Relaxed structures from a DFT study of interstitial F at the 1/2⟨110⟩ edge dislocation in Ir (Fm-3m)

They can include metastable forms and reference structures, such as a clean host or a free molecule. Learned potentials proposed many of the starting structures, and made any amorphous part.

The defect in the perfect supercell (FIr288), relaxed in PBEsol with the first 48 atoms held:
289
Lattice="21.6691 0 0 10.8345 19.9043 0 0 0 9.383" pbc="T T T"
Ir 10.835 6.635 0
Ir 13.543 6.635 0
Ir 21.669 13.27 0
Ir 24.378 13.27 0
Ir 12.189 2.212 0.782
Ir 9.48 8.846 0.782
Ir 12.189 8.846 0.782
Ir 14.898 8.846 0.782
Ir 23.023 15.481 0.782
Ir 18.96 11.058 1.564
Ir 27.086 11.058 1.564
Ir 12.189 0 2.346
Ir 12.189 6.635 2.346
Ir 20.315 13.27 2.346
Ir 23.023 13.27 2.346
Ir 25.732 13.27 2.346
Ir 10.835 8.846 3.128
Ir 13.543 8.846 3.128
Ir 12.189 4.423 3.91
Ir 6.772 11.058 3.91
Ir 17.606 11.058 3.91
Ir 20.315 11.058 3.91
Ir 25.732 11.058 3.91
Ir 23.023 17.693 3.91
Ir 10.835 6.635 4.692
Ir 13.543 6.635 4.692
Ir 21.669 13.27 4.692
Ir 24.378 13.27 4.692
Ir 12.189 2.212 5.473
Ir 9.48 8.846 5.473
Ir 12.189 8.846 5.473
Ir 14.898 8.846 5.473
Ir 23.023 15.481 5.473
Ir 18.96 11.058 6.255
Ir 27.086 11.058 6.255
Ir 12.189 0 7.037
Ir 12.189 6.635 7.037
Ir 20.315 13.27 7.037
Ir 23.023 13.27 7.037
Ir 25.732 13.27 7.037
Ir 10.835 8.846 7.819
Ir 13.543 8.846 7.819
Ir 12.189 4.423 8.601
Ir 6.772 11.058 8.601
Ir 17.606 11.058 8.601
Ir 20.315 11.058 8.601
Ir 25.732 11.058 8.601
Ir 23.023 17.693 8.601
Ir 10.849 0 0
Ir 8.129 6.637 0.001
Ir 16.249 6.637 0.001
Ir 8.123 13.264 0.002
Ir 10.835 13.263 0.007
Ir 13.543 13.264 0.008
Ir 16.254 13.264 0.002
Ir 18.963 13.268 0
Ir 27.085 13.268 0
Ir 16.35 19.898 0.009
Ir 29.698 19.901 0.011
F 1.355 0.55 0.785
Ir 4.054 2.211 0.78
Ir 6.783 2.216 0.783
Ir 9.485 2.213 0.781
Ir 14.893 2.213 0.782
Ir 17.595 2.216 0.783
Ir 20.322 2.21 0.781
Ir 23.026 2.555 0.787
Ir 6.774 8.848 0.782
Ir 17.605 8.849 0.782
Ir 20.311 8.854 0.782
Ir 23.023 8.858 0.782
Ir 25.736 8.855 0.782
Ir 9.473 15.469 0.785
Ir 12.189 15.486 0.788
Ir 14.906 15.47 0.786
Ir 17.613 15.475 0.785
Ir 20.319 15.478 0.781
Ir 25.728 15.478 0.781
Ir 28.433 15.475 0.785
Ir 5.426 4.434 1.565
Ir 8.127 4.425 1.565
Ir 10.836 4.425 1.564
Ir 13.541 4.425 1.564
Ir 16.25 4.424 1.566
Ir 18.951 4.433 1.565
Ir 2.75 4.502 1.591
Ir 21.626 4.499 1.591
Ir 8.125 11.056 1.566
Ir 10.834 11.056 1.568
Ir 13.544 11.056 1.568
Ir 16.252 11.056 1.566
Ir 21.669 11.062 1.562
Ir 24.378 11.062 1.563
Ir 10.832 17.704 1.57
Ir 13.546 17.702 1.571
Ir 16.264 17.684 1.573
Ir 18.97 17.688 1.563
Ir 21.673 17.692 1.563
Ir 24.376 17.692 1.563
Ir 27.077 17.688 1.563
Ir 29.784 17.684 1.573
Ir 9.488 0 2.344
Ir 14.89 0 2.344
Ir 6.775 6.638 2.348
Ir 9.483 6.636 2.347
Ir 14.896 6.636 2.347
Ir 17.603 6.638 2.348
Ir 9.48 13.267 2.349
Ir 12.189 13.266 2.35
Ir 14.898 13.267 2.35
Ir 17.608 13.267 2.346
Ir 28.439 13.267 2.347
Ir 14.894 19.897 2.345
Ir 17.632 19.902 2.339
Ir 28.415 19.902 2.34
Ir 31.153 19.899 2.346
Ir 4.076 6.662 2.352
Ir 20.301 6.66 2.352
Ir 23.024 6.658 2.351
Ir 12.188 19.79 2.675
Ir 2.698 2.208 3.126
Ir 5.415 2.209 3.124
Ir 8.129 2.214 3.128
Ir 10.836 2.212 3.127
Ir 13.542 2.213 3.127
Ir 16.248 2.213 3.13
Ir 18.963 2.209 3.124
Ir 21.679 2.21 3.128
Ir 8.127 8.846 3.128
Ir 16.25 8.846 3.129
Ir 5.426 8.86 3.132
Ir 18.953 8.86 3.131
Ir 21.666 8.854 3.128
Ir 24.381 8.854 3.128
Ir 10.832 15.469 3.137
Ir 13.547 15.47 3.135
Ir 16.257 15.473 3.131
Ir 18.964 15.479 3.127
Ir 21.671 15.481 3.127
Ir 24.377 15.48 3.128
Ir 27.084 15.479 3.128
Ir 29.79 15.473 3.131
Ir 4.068 4.431 3.916
Ir 6.775 4.423 3.911
Ir 9.482 4.425 3.909
Ir 14.895 4.424 3.909
Ir 17.603 4.424 3.91
Ir 20.311 4.432 3.917
Ir 23.023 4.428 3.92
Ir 9.481 11.055 3.912
Ir 12.189 11.054 3.912
Ir 14.898 11.056 3.912
Ir 23.024 11.065 3.905
Ir 14.909 17.681 3.912
Ir 17.618 17.689 3.908
Ir 20.32 17.692 3.908
Ir 25.727 17.692 3.909
Ir 28.43 17.689 3.908
Ir 31.139 17.681 3.913
Ir 12.191 17.618 3.965
Ir 8.133 0.001 4.686
Ir 10.838 0.001 4.691
Ir 13.541 0.001 4.691
Ir 16.245 0.001 4.687
Ir 5.421 6.64 4.692
Ir 8.128 6.635 4.692
Ir 16.25 6.635 4.693
Ir 18.956 6.64 4.692
Ir 21.668 6.644 4.693
Ir 24.378 6.645 4.695
Ir 8.124 13.263 4.694
Ir 10.834 13.263 4.697
Ir 13.543 13.263 4.697
Ir 16.255 13.264 4.694
Ir 18.964 13.266 4.691
Ir 27.084 13.267 4.691
Ir 16.277 19.899 4.68
Ir 29.771 19.901 4.681
Ir 13.591 19.899 4.766
Ir 32.456 19.898 4.767
Ir 1.355 2.214 5.494
Ir 4.074 2.216 5.48
Ir 6.779 2.216 5.47
Ir 9.485 2.213 5.472
Ir 14.893 2.212 5.472
Ir 17.599 2.216 5.472
Ir 20.304 2.216 5.479
Ir 6.773 8.846 5.474
Ir 17.605 8.846 5.475
Ir 20.314 8.851 5.474
Ir 23.024 8.865 5.464
Ir 25.734 8.852 5.473
Ir 9.474 15.471 5.476
Ir 12.188 15.453 5.496
Ir 14.903 15.47 5.476
Ir 17.614 15.473 5.471
Ir 20.318 15.479 5.472
Ir 25.729 15.479 5.472
Ir 28.434 15.472 5.473
Ir 16.274 17.676 6.246
Ir 29.774 17.677 6.248
Ir 2.714 4.435 6.254
Ir 5.42 4.426 6.252
Ir 8.127 4.426 6.255
Ir 10.835 4.424 6.255
Ir 13.542 4.424 6.255
Ir 16.25 4.426 6.256
Ir 18.957 4.426 6.254
Ir 21.665 4.434 6.254
Ir 8.127 11.056 6.257
Ir 10.834 11.053 6.257
Ir 13.543 11.053 6.258
Ir 16.251 11.056 6.256
Ir 21.669 11.063 6.253
Ir 24.378 11.062 6.254
Ir 10.83 17.675 6.269
Ir 13.548 17.675 6.271
Ir 18.971 17.689 6.252
Ir 21.672 17.692 6.255
Ir 24.376 17.692 6.254
Ir 27.075 17.688 6.251
Ir 6.797 -0.001 7.03
Ir 9.491 0 7.036
Ir 14.888 0 7.038
Ir 17.581 -0.002 7.031
Ir 4.067 6.641 7.037
Ir 6.775 6.637 7.038
Ir 9.482 6.636 7.037
Ir 14.896 6.636 7.037
Ir 17.603 6.638 7.038
Ir 20.309 6.642 7.037
Ir 23.024 6.661 7.024
Ir 9.478 13.263 7.041
Ir 14.9 13.263 7.042
Ir 17.616 13.257 7.034
Ir 28.431 13.255 7.034
Ir 14.967 19.895 6.992
Ir 31.082 19.898 6.994
Ir 12.189 13.254 7.053
Ir 12.189 19.897 7.075
Ir 2.71 2.212 7.84
Ir 5.428 2.219 7.822
Ir 8.134 2.216 7.816
Ir 10.837 2.213 7.818
Ir 13.541 2.212 7.818
Ir 16.244 2.216 7.817
Ir 18.95 2.219 7.822
Ir 21.667 2.211 7.841
Ir 5.419 8.849 7.818
Ir 8.127 8.847 7.82
Ir 16.25 8.848 7.821
Ir 18.959 8.849 7.817
Ir 21.668 8.854 7.816
Ir 24.378 8.855 7.816
Ir 10.83 15.465 7.825
Ir 13.549 15.466 7.824
Ir 16.27 15.457 7.815
Ir 18.967 15.475 7.818
Ir 21.671 15.48 7.818
Ir 24.376 15.48 7.819
Ir 27.081 15.475 7.818
Ir 29.776 15.457 7.815
Ir 4.073 4.431 8.6
Ir 6.779 4.428 8.602
Ir 9.483 4.425 8.601
Ir 14.895 4.425 8.601
Ir 17.599 4.428 8.603
Ir 20.306 4.431 8.6
Ir 23.023 4.501 8.557
Ir 9.48 11.055 8.604
Ir 12.189 11.052 8.607
Ir 14.897 11.056 8.604
Ir 23.024 11.062 8.599
Ir 14.951 17.621 8.582
Ir 31.096 17.62 8.581
Ir 12.189 17.7 8.613
Ir 17.63 17.68 8.599
Ir 20.325 17.69 8.599
Ir 25.723 17.69 8.599
Ir 28.419 17.681 8.599
Ir 13.831 19.792 9.233
Ir 32.217 19.787 9.236
Ir 8.16 -0.001 9.376
Ir 13.53 0 9.381
Ir 5.423 6.642 9.382
Ir 18.955 6.641 9.382
Ir 21.664 6.657 9.38
Ir 24.384 6.657 9.38
Ir 27.053 19.902 9.377
